Relaxed structures from a DFT study of In on Si's site at the stacking fault on (0001) in TaSi2 (P6222)

They can include metastable forms and reference structures, such as a clean host or a free molecule. Learned potentials proposed many of the starting structures, and made any amorphous part.

A guest at one site (InSi95Ta48), relaxed in r2SCAN:
144
Lattice="9.5525 0 0 -4.7762 8.2727 0 -1.1941 2.0682 26.3505" pbc="T T T"
Si 1.136 0.655 1.034
Si 5.912 0.655 1.034
Ta -1.192 2.069 1.034
Ta 3.583 2.069 1.035
Si 1.256 3.482 1.033
Si 6.032 3.482 1.034
Si -1.253 4.791 1.034
Si 3.524 4.791 1.034
Ta -3.58 6.205 1.034
Ta 1.196 6.205 1.034
Si -1.133 7.618 1.034
Si 3.643 7.619 1.034
Si 0.002 1.309 3.217
Si 4.777 1.309 3.216
Si 2.39 2.826 3.217
Si 7.167 2.827 3.216
Ta 0.002 4.136 3.214
Ta 4.778 4.136 3.216
Si -2.385 5.446 3.216
Si 2.39 5.446 3.216
Si 0.003 6.963 3.218
Si 4.779 6.962 3.216
Ta -2.386 8.272 3.216
Ta 2.39 8.272 3.216
Si 3.644 0.652 5.4
Si 8.419 0.652 5.401
Ta 1.196 2.068 5.397
Ta 5.974 2.065 5.394
Si -1.248 3.483 5.398
Si 3.525 3.482 5.4
Si 1.254 4.793 5.396
Si 6.032 4.791 5.398
Ta -1.19 6.205 5.397
Ta 3.583 6.204 5.394
Si -3.638 7.616 5.399
Si 1.138 7.619 5.404
Si 1.133 0.655 7.581
Si 5.911 0.66 7.593
Ta -1.189 2.066 7.581
Ta 3.589 2.066 7.583
Si 1.247 3.482 7.578
Si 6.051 3.47 7.566
Si -1.246 4.796 7.585
Si 3.512 4.797 7.575
Ta -3.578 6.199 7.585
Ta 1.194 6.204 7.59
Si -1.127 7.614 7.587
Si 3.64 7.611 7.585
Si 2.331 2.805 9.716
Ta 4.819 4.168 9.689
Si -0.009 1.282 9.756
Si 4.785 1.313 9.784
Si 7.167 2.848 9.77
Ta 0.002 4.14 9.786
Si -2.371 5.426 9.765
Si 2.397 5.417 9.784
Si 0.001 6.985 9.773
Si 4.782 6.984 9.765
Ta -2.388 8.27 9.779
Ta 2.385 8.263 9.789
Ta 1.136 2.022 11.921
Ta 6.035 2.012 11.943
Ta -1.191 6.194 11.936
Ta 3.58 6.284 11.932
Si -1.201 3.34 11.989
In 3.587 3.41 12.005
Si 1.196 4.934 12.008
Si 5.991 4.935 11.961
Si -3.589 7.487 11.986
Si 1.178 7.481 11.992
Si -1.181 8.981 11.989
Si 3.597 9.057 11.988
Si 7.168 1.347 14.244
Si 2.39 1.372 14.211
Si -0.007 2.782 14.229
Ta -2.387 4.143 14.214
Si -0.007 5.486 14.241
Si 4.763 5.481 14.218
Si -2.396 6.916 14.232
Si 2.376 6.925 14.238
Ta -0.007 8.262 14.225
Ta 4.777 8.268 14.222
Si 4.817 2.747 14.287
Ta 2.339 4.156 14.324
Ta 1.192 2.073 16.505
Ta 5.976 2.064 16.519
Si -1.22 3.371 16.455
Si 3.562 3.366 16.47
Si 1.197 4.92 16.481
Si 5.991 4.907 16.454
Ta -1.202 6.212 16.506
Ta 3.58 6.202 16.503
Si -3.609 7.506 16.458
Si 1.167 7.511 16.462
Si -1.18 9.04 16.458
Si 3.607 9.042 16.458
Si 2.451 2.729 18.655
Si 7.235 2.731 18.658
Ta -0.006 4.137 18.656
Ta 4.775 4.138 18.652
Si -2.46 5.547 18.653
Si 2.32 5.549 18.656
Si 0.063 6.867 18.655
Si 4.842 6.865 18.652
Ta -2.393 8.273 18.654
Ta 2.384 8.276 18.653
Si -4.847 9.682 18.653
Si -0.074 9.681 18.657
Si -0.057 2.72 20.836
Si 4.718 2.723 20.835
Ta -2.389 4.139 20.84
Ta 2.387 4.138 20.839
Si 0.056 5.554 20.836
Si 4.832 5.554 20.835
Si -2.448 6.857 20.835
Si 2.33 6.859 20.835
Ta -4.777 8.274 20.838
Ta -0.001 8.274 20.841
Si -2.332 9.69 20.836
Si 2.445 9.691 20.835
Ta 1.193 2.069 23.024
Ta 5.97 2.07 23.023
Si -1.194 3.379 23.02
Si 3.582 3.379 23.02
Si 1.194 4.896 23.02
Si 5.969 4.896 23.02
Ta -1.195 6.206 23.023
Ta 3.581 6.206 23.024
Si -3.583 7.516 23.02
Si 1.194 7.516 23.021
Si -1.195 9.033 23.021
Si 3.582 9.032 23.021
Si 2.448 2.725 25.204
Si 7.224 2.724 25.203
Ta 0 4.138 25.203
Ta 4.776 4.138 25.203
Si -2.448 5.55 25.203
Si 2.329 5.55 25.203
Si 0.059 6.861 25.203
Si 4.836 6.861 25.203
Ta -2.389 8.274 25.203
Ta 2.387 8.274 25.204
Si -4.836 9.687 25.204
Si -0.059 9.687 25.204

A guest at one site (InSi95Ta48), relaxed in r2SCAN:
144
Lattice="9.5525 0 0 -4.7762 8.2727 0 -1.1941 2.0682 26.3505" pbc="T T T"
Si 1.133 0.655 1.038
Si 5.909 0.656 1.038
Ta -1.194 2.07 1.039
Ta 3.582 2.069 1.039
Si 1.253 3.483 1.038
Si 6.029 3.483 1.038
Si -1.255 4.792 1.038
Si 3.522 4.792 1.038
Ta -3.583 6.206 1.039
Ta 1.194 6.206 1.039
Si -1.135 7.619 1.039
Si 3.642 7.619 1.038
Si -0.001 1.31 3.222
Si 4.775 1.31 3.222
Si 2.388 2.826 3.222
Si 7.164 2.827 3.222
Ta -0.001 4.137 3.22
Ta 4.775 4.137 3.221
Si -2.389 5.447 3.222
Si 2.386 5.446 3.221
Si -0.001 6.963 3.222
Si 4.776 6.964 3.222
Ta -2.389 8.273 3.22
Ta 2.387 8.273 3.221
Si 3.641 0.653 5.404
Si 8.417 0.653 5.404
Ta 1.192 2.069 5.401
Ta 5.969 2.07 5.401
Si -1.255 3.485 5.404
Si 3.521 3.484 5.404
Si 1.252 4.791 5.405
Si 6.028 4.792 5.406
Ta -1.195 6.205 5.402
Ta 3.581 6.205 5.401
Si -3.643 7.618 5.405
Si 1.134 7.618 5.405
Si 1.134 0.661 7.587
Si 5.911 0.658 7.585
Ta 3.581 2.069 7.584
Ta 8.356 2.07 7.585
Si 1.253 3.477 7.589
Si 6.028 3.478 7.589
Si -1.256 4.797 7.591
Si 3.522 4.797 7.59
Ta -3.582 6.205 7.59
Ta 1.194 6.206 7.591
Si -1.135 7.613 7.591
Si 3.643 7.612 7.59
Si -0.013 1.278 9.753
Si 4.786 1.296 9.755
Si 2.398 2.853 9.76
Si 7.162 2.851 9.767
Ta -0.001 4.128 9.785
Ta 4.778 4.14 9.785
Si -2.389 5.424 9.772
Si 2.39 5.424 9.772
Si -0.003 6.987 9.77
Si 4.777 6.98 9.778
Ta -2.392 8.273 9.782
Ta 2.385 8.268 9.78
Ta 1.155 2.099 11.856
Ta 5.971 2.07 11.918
Ta -1.193 6.199 11.922
Ta 3.584 6.2 11.928
Si -1.138 9.044 11.931
Si -1.215 3.345 11.977
Si 3.566 3.33 11.996
Si 1.201 4.93 11.978
Si 5.982 4.93 11.977
Si -3.591 7.505 11.996
Si 1.19 7.476 11.971
Si 3.587 9.068 11.978
In 2.401 1.333 14.222
Si 7.16 1.346 14.223
Si -0.012 2.792 14.225
Si 4.824 2.799 14.222
Ta -2.378 4.129 14.208
Ta 2.404 4.217 14.206
Si 0.001 5.486 14.223
Si 4.784 5.482 14.222
Si -2.391 6.831 14.223
Si 2.371 6.922 14.222
Ta 0.055 8.236 14.206
Ta 4.685 8.204 14.208
Si 3.556 3.355 16.436
Si -3.604 7.535 16.437
Ta 5.974 2.072 16.512
Si -1.227 3.373 16.455
Si 1.217 4.909 16.451
Si 5.994 4.906 16.454
Ta -1.189 6.199 16.505
Ta 3.587 6.205 16.498
Si 1.179 7.502 16.459
Si -1.117 9.014 16.501
Si 3.601 9.044 16.454
Ta 1.157 2.104 16.574
Ta 0.003 4.13 18.648
Si 4.847 6.865 18.646
Si 2.471 2.732 18.664
Si 7.233 2.732 18.659
Ta 4.781 4.137 18.652
Si 2.325 5.545 18.653
Si -2.458 5.551 18.652
Si 0.072 6.861 18.656
Ta -2.391 8.275 18.652
Ta 2.384 8.272 18.654
Si -4.858 9.675 18.673
Si -0.058 9.689 18.669
Si -0.056 2.722 20.838
Si 4.72 2.725 20.841
Ta -2.39 4.139 20.841
Ta 2.388 4.139 20.844
Si 0.055 5.551 20.836
Si 4.833 5.556 20.833
Si -2.444 6.858 20.835
Si 2.333 6.856 20.836
Ta -4.776 8.272 20.845
Ta 0.001 8.272 20.843
Si -2.332 9.689 20.837
Si 2.444 9.689 20.839
Ta 1.194 2.069 23.027
Ta 5.97 2.07 23.028
Si -1.195 3.379 23.024
Si 3.581 3.379 23.025
Si 1.193 4.897 23.024
Si 5.969 4.897 23.022
Ta -1.194 6.205 23.026
Ta 3.583 6.205 23.027
Si -3.582 7.515 23.024
Si 1.194 7.514 23.023
Si -1.195 9.033 23.024
Si 3.582 9.033 23.024
Si 2.447 2.725 25.207
Si 7.223 2.725 25.207
Ta -0.002 4.138 25.207
Ta 4.775 4.139 25.207
Si -2.448 5.551 25.207
Si 2.328 5.551 25.207
Si 0.058 6.861 25.207
Si 4.836 6.862 25.207
Ta -2.389 8.274 25.208
Ta 2.387 8.274 25.207
Si -4.836 9.687 25.207
Si -0.061 9.687 25.207

A guest at one site (InSi95Ta48), relaxed in r2SCAN:
144
Lattice="9.5525 0 0 -4.7762 8.2727 0 -1.1941 2.0682 26.3505" pbc="T T T"
Si 1.132 0.655 1.029
Si 5.908 0.655 1.029
Ta 3.581 2.069 1.03
Ta 8.356 2.069 1.029
Si 1.253 3.482 1.029
Si 6.026 3.484 1.029
Si -1.257 4.792 1.029
Si 3.519 4.792 1.031
Ta 1.192 6.205 1.03
Ta 5.968 6.206 1.027
Si -1.136 7.619 1.03
Si 3.64 7.619 1.028
Si -0.003 1.31 3.211
Si 4.773 1.311 3.214
Si 2.387 2.827 3.213
Si 7.16 2.826 3.211
Ta -0.002 4.138 3.208
Ta 4.77 4.137 3.213
Si -2.393 5.448 3.21
Si 2.384 5.446 3.218
Si -0.001 6.963 3.215
Si 4.771 6.959 3.209
Ta -2.389 8.274 3.212
Ta 2.383 8.271 3.209
Si 8.42 0.639 5.382
Si 3.641 0.657 5.4
Ta 1.187 2.071 5.387
Ta 5.973 2.069 5.397
Si -1.26 3.501 5.374
Si 3.515 3.482 5.405
Si 1.248 4.789 5.406
Si 6.02 4.791 5.395
Ta -1.2 6.211 5.392
Ta 3.581 6.202 5.399
Si -3.645 7.608 5.386
Si 1.135 7.615 5.401
Si 1.182 0.622 7.533
Ta 8.301 2.085 7.491
Si 5.906 0.658 7.592
Ta 3.581 2.07 7.597
Si 1.232 3.463 7.603
Si 6.015 3.488 7.582
Si -1.26 4.795 7.579
Si 3.511 4.791 7.592
Ta 1.196 6.201 7.595
Ta 5.967 6.201 7.582
Si -1.126 7.61 7.58
Si 3.642 7.624 7.609
Si 4.779 1.287 9.784
In 0.003 1.352 9.781
Si 2.394 2.856 9.817
Si 7.157 2.855 9.758
Ta 4.778 4.131 9.794
Ta -0.002 4.218 9.802
Si -2.394 5.428 9.776
Si 2.389 5.426 9.787
Si 4.774 6.9 9.779
Si 0.001 6.987 9.783
Ta -2.329 8.232 9.788
Ta 2.334 8.229 9.808
Ta 5.974 2.075 11.942
Ta -1.196 6.194 11.939
Si -1.194 3.338 11.987
Si 3.59 3.349 12.01
Si 1.215 4.931 12.007
Si 5.987 4.929 11.997
Ta 3.581 6.203 11.951
Si -3.581 7.501 11.981
Si 1.175 7.476 12.012
Si -1.172 9.068 12.004
Ta 1.246 2.099 12.052
Si 3.542 9.032 12.062
Si 7.162 1.36 14.244
Si 4.784 2.784 14.238
Ta -2.383 4.137 14.222
Ta 2.395 4.136 14.228
Si 0.002 5.49 14.237
Si 4.789 5.488 14.233
Si -2.384 6.916 14.23
Si 2.383 6.921 14.238
Ta -4.771 8.268 14.222
Ta 0.007 8.27 14.231
Si 2.411 1.342 14.259
Si -0.011 2.791 14.253
Ta 1.196 2.069 16.509
Ta 5.973 2.067 16.508
Si -1.219 3.37 16.458
Si 3.564 3.365 16.456
Si 1.219 4.903 16.453
Si 5.997 4.904 16.452
Ta -1.191 6.203 16.503
Ta 3.586 6.202 16.497
Si -3.601 7.504 16.454
Si 1.173 7.505 16.459
Si -1.163 9.038 16.461
Si 3.608 9.042 16.455
Ta 0.002 4.137 18.646
Ta 4.778 4.137 18.647
Si -2.456 5.547 18.649
Si 2.322 5.548 18.647
Si 0.071 6.863 18.65
Si 4.846 6.863 18.647
Ta -2.388 8.272 18.646
Ta 2.388 8.274 18.648
Si -4.845 9.681 18.65
Si 2.46 2.727 18.65
Si 7.236 2.727 18.652
Si -0.066 9.683 18.654
Si -0.055 2.721 20.83
Si 4.72 2.721 20.83
Ta -2.387 4.137 20.834
Ta 2.389 4.137 20.833
Si 0.058 5.552 20.83
Si 4.834 5.553 20.829
Si -2.444 6.857 20.829
Si 2.332 6.857 20.829
Ta -4.775 8.273 20.833
Ta 0.001 8.272 20.834
Si -2.33 9.688 20.83
Si 2.447 9.689 20.831
Ta 1.194 2.069 23.018
Ta 5.97 2.068 23.019
Si -1.194 3.378 23.015
Si 3.582 3.378 23.015
Si 1.194 4.895 23.015
Si 5.97 4.896 23.015
Ta -1.194 6.205 23.018
Ta 3.582 6.204 23.018
Si -3.582 7.514 23.015
Si 1.195 7.514 23.015
Si -1.194 9.031 23.015
Si 3.582 9.032 23.015
Si 2.446 2.725 25.198
Si 7.223 2.725 25.198
Ta -0.002 4.138 25.198
Ta 4.774 4.138 25.198
Si -2.449 5.55 25.198
Si 2.328 5.551 25.199
Si 0.058 6.861 25.199
Si 4.834 6.861 25.197
Ta -2.39 8.274 25.198
Ta 2.386 8.274 25.198
Si -4.837 9.687 25.198
Si -0.061 9.686 25.199

A guest at one site (InSi95Ta48), relaxed in r2SCAN:
144
Lattice="9.5525 0 0 -4.7762 8.2727 0 -1.1941 2.0682 26.3505" pbc="T T T"
Si 5.905 0.642 1.012
Si 1.136 0.656 1.038
Ta -1.133 2.044 1.047
Ta 3.506 2.025 1.039
Si 1.246 3.483 1.044
In 5.979 3.452 1.039
Si -1.193 4.826 1.038
Ta 1.197 6.207 1.039
Ta -3.573 6.27 1.03
Si -1.138 7.611 1.033
Si 3.638 7.617 1.038
Si 3.508 4.793 1.066
Si 0.005 1.306 3.247
Si 4.776 1.335 3.225
Si 2.385 2.833 3.249
Ta 0.001 4.146 3.246
Si -2.399 5.442 3.219
Si 2.37 5.455 3.244
Si 0 6.973 3.235
Si 4.775 6.968 3.236
Ta -2.385 8.272 3.232
Ta 2.386 8.276 3.231
Si 7.22 2.805 3.293
Ta 4.732 4.176 3.338
Si 3.64 0.66 5.421
Si 8.415 0.653 5.428
Ta 1.186 2.071 5.428
Ta 5.963 2.073 5.433
Si -1.246 3.49 5.441
Si 1.248 4.798 5.432
Si 6.042 4.798 5.444
Ta -1.192 6.208 5.42
Ta 3.583 6.202 5.424
Si -3.637 7.621 5.427
Si 1.13 7.625 5.424
Si 3.502 3.479 5.454
Si 1.132 0.66 7.612
Si 5.908 0.66 7.613
Ta 3.578 2.069 7.621
Ta 8.356 2.069 7.616
Si 1.25 3.481 7.617
Si 6.029 3.481 7.616
Si -1.254 4.803 7.617
Si 3.519 4.8 7.616
Ta -3.583 6.21 7.619
Ta 1.191 6.21 7.615
Si -1.136 7.618 7.608
Si 3.639 7.615 7.613
Si -0.002 1.287 9.793
Si 4.776 1.288 9.794
Si 2.384 2.853 9.796
Si 7.162 2.852 9.794
Ta -0.002 4.139 9.81
Ta 4.774 4.139 9.808
Si -2.389 5.424 9.794
Si 2.385 5.425 9.794
Si -0.004 6.989 9.793
Si 4.772 6.988 9.795
Ta -2.39 8.274 9.807
Ta 2.386 8.274 9.808
Ta 1.192 2.067 11.942
Ta 5.969 2.067 11.942
Ta -1.195 6.204 11.942
Ta 3.58 6.203 11.943
Si -1.206 3.341 11.994
Si 3.571 3.342 11.994
Si 1.204 4.931 11.995
Si 5.98 4.93 11.994
Si -3.594 7.478 11.994
Si 1.182 7.478 11.993
Si -1.184 9.066 11.994
Si 3.592 9.066 11.994
Si 2.392 1.351 14.222
Si 7.167 1.351 14.222
Si -0.004 2.783 14.223
Si 4.773 2.783 14.223
Ta -2.388 4.135 14.206
Ta 2.389 4.135 14.206
Si 0.004 5.487 14.223
Si 4.779 5.487 14.222
Si -2.392 6.92 14.223
Si 2.385 6.919 14.223
Ta 0 8.271 14.206
Ta 4.776 8.271 14.206
Si -1.217 3.368 16.438
Si 3.559 3.368 16.437
Si 1.219 4.902 16.437
Si 5.995 4.902 16.437
Si -3.606 7.504 16.437
Si 1.171 7.504 16.438
Si -1.169 9.039 16.436
Si 3.607 9.039 16.437
Ta 1.195 2.067 16.484
Ta 5.972 2.067 16.484
Ta -1.192 6.204 16.484
Ta 3.583 6.203 16.484
Si 2.459 2.723 18.63
Si 7.234 2.724 18.631
Ta 0 4.135 18.628
Ta 4.776 4.134 18.627
Si -2.456 5.545 18.63
Si 2.32 5.545 18.631
Si 0.071 6.859 18.633
Si 4.847 6.861 18.631
Ta -2.388 8.27 18.624
Ta 2.388 8.271 18.627
Si -4.845 9.681 18.631
Si -0.069 9.679 18.631
Si -0.056 2.719 20.813
Si 4.723 2.717 20.809
Ta -2.384 4.133 20.813
Ta 2.387 4.134 20.811
Si 0.059 5.548 20.817
Si 4.835 5.549 20.81
Si -2.438 6.854 20.808
Si 2.332 6.855 20.812
Ta -4.776 8.271 20.816
Ta 0.003 8.268 20.816
Si -2.33 9.683 20.809
Si 2.445 9.685 20.812
Ta 1.193 2.06 22.999
Ta 5.969 2.072 23.004
Si -1.189 3.38 23.002
Si 3.57 3.361 22.975
Si 1.199 4.892 23.008
Si 5.983 4.904 22.984
Ta -1.19 6.206 23.009
Ta 3.583 6.197 22.995
Si -3.571 7.518 22.988
Si 1.198 7.507 23.005
Si -1.19 9.024 22.996
Si 3.58 9.031 23.001
Ta 4.788 4.08 25.089
Si 4.845 6.919 25.136
Si 2.451 2.718 25.18
Si 7.228 2.721 25.193
Ta 0.001 4.141 25.196
Si -2.457 5.543 25.21
Si 2.351 5.537 25.204
Si 0.069 6.855 25.194
Ta -2.379 8.27 25.182
Ta 2.39 8.27 25.197
Si -4.836 9.693 25.182
Si -0.06 9.666 25.185

A guest at one site (InSi95Ta48), relaxed in r2SCAN:
144
Lattice="9.5525 0 0 -4.7762 8.2727 0 -1.1941 2.0682 26.3505" pbc="T T T"
Si 1.13 0.651 1.048
Ta -1.196 2.073 1.045
Si 1.262 3.475 1.031
Si 6.008 3.469 1.037
Si -1.264 4.786 1.047
Ta 5.968 6.202 1.045
Si 5.907 0.649 1.061
Si 3.513 4.85 1.106
Ta 1.185 6.202 1.06
Si -1.134 7.599 1.057
Si 3.642 7.625 1.059
Ta 3.569 2.011 1.152
Si -0.005 1.312 3.239
Si 7.16 2.823 3.233
Ta -0.005 4.138 3.235
Ta 4.775 4.128 3.248
Si -2.392 5.438 3.236
Si -0.004 6.955 3.245
Si 4.778 6.962 3.24
Ta -2.387 8.275 3.239
Ta 2.389 8.265 3.244
Si 4.789 1.293 3.266
Si 2.375 2.835 3.256
Si 2.377 5.449 3.253
Si 3.638 0.65 5.429
Si 8.416 0.653 5.425
Ta 1.189 2.065 5.426
Ta 5.972 2.065 5.428
Si -1.256 3.478 5.422
Si 3.52 3.479 5.429
Si 1.246 4.788 5.43
Si 6.028 4.789 5.427
Ta -1.198 6.199 5.423
Ta 3.582 6.202 5.423
Si -3.642 7.615 5.426
Si 1.133 7.612 5.43
Si 1.132 0.656 7.611
Si 5.908 0.655 7.611
Ta 3.581 2.065 7.613
Ta 8.357 2.066 7.612
Si 1.254 3.475 7.611
Si 6.03 3.475 7.611
Si -1.257 4.791 7.608
Si 3.52 4.793 7.61
Ta 1.193 6.202 7.616
Ta 5.969 6.203 7.612
Si -1.134 7.609 7.611
Si 3.642 7.611 7.61
Si 0 1.284 9.789
Si 4.776 1.285 9.789
Si 2.387 2.848 9.79
Si 7.163 2.848 9.79
Ta -0.001 4.135 9.803
Ta 4.776 4.135 9.803
Si -2.388 5.421 9.788
Si 2.389 5.421 9.79
Si -0.002 6.984 9.791
Si 4.775 6.984 9.79
Ta -2.389 8.271 9.804
Ta 2.388 8.27 9.804
Ta 1.193 2.065 11.937
Ta 5.969 2.065 11.938
Ta -1.195 6.201 11.937
Ta 3.582 6.202 11.938
Si -1.205 3.34 11.989
Si 3.572 3.339 11.989
Si 1.205 4.928 11.989
Si 5.981 4.929 11.989
Si -3.593 7.476 11.989
Si 1.183 7.476 11.99
Si -1.183 9.065 11.989
Si 3.593 9.065 11.989
Si 2.393 1.352 14.218
Si 7.169 1.351 14.218
Si -0.002 2.784 14.219
Si 4.774 2.784 14.219
Ta -2.386 4.135 14.201
Ta 2.389 4.135 14.201
Si 0.005 5.487 14.217
Si 4.781 5.488 14.218
Si -2.39 6.921 14.217
Si 2.386 6.92 14.218
Ta -4.775 8.273 14.201
Ta 0.002 8.273 14.201
Si -1.215 3.371 16.434
Si 3.56 3.371 16.433
Si 1.22 4.906 16.432
Si 5.998 4.906 16.431
Si -3.602 7.508 16.432
Si 1.173 7.508 16.432
Si -1.167 9.044 16.434
Si 3.61 9.043 16.432
Ta 1.197 2.07 16.48
Ta 5.974 2.07 16.48
Ta -1.19 6.207 16.477
Ta 3.586 6.207 16.479
Si 2.46 2.728 18.628
Si 7.235 2.728 18.629
Ta 0.002 4.138 18.624
Ta 4.779 4.137 18.619
Si -2.452 5.551 18.624
Si 2.322 5.551 18.625
Si 0.069 6.871 18.624
Si 4.849 6.868 18.625
Ta -2.384 8.278 18.624
Ta 2.39 8.278 18.621
Si -4.841 9.685 18.628
Si -0.065 9.688 18.633
Si -0.054 2.72 20.811
Si 4.721 2.726 20.817
Ta -2.38 4.14 20.81
Ta 2.396 4.142 20.806
Si 4.854 5.549 20.785
Si 0.05 5.56 20.798
Si -2.44 6.865 20.806
Si 2.318 6.865 20.794
Ta -0.003 8.276 20.819
Ta 4.775 8.271 20.815
Si -2.326 9.696 20.815
Si 2.441 9.693 20.812
Si 1.139 4.874 22.947
Ta 3.626 6.246 22.905
Ta 1.197 2.072 23.012
Ta 5.967 2.068 23.012
Si -1.199 3.375 22.994
Si 3.582 3.404 23.016
Si 5.974 4.902 22.992
Ta -1.195 6.215 22.997
Si -3.565 7.525 22.996
Si 1.205 7.511 23.022
Si -1.194 9.043 23.007
Si 3.584 9.038 23.005
Si 2.453 2.712 25.23
Si 7.222 2.726 25.203
Ta -0.061 4.113 25.194
Ta 4.852 4.093 25.202
In 2.38 5.52 25.203
Si -2.44 5.551 25.197
Si -0.001 6.896 25.203
Si 4.85 6.863 25.175
Ta -2.392 8.276 25.203
Ta 2.379 8.339 25.211
Si -4.832 9.684 25.203
Si -0.056 9.679 25.209
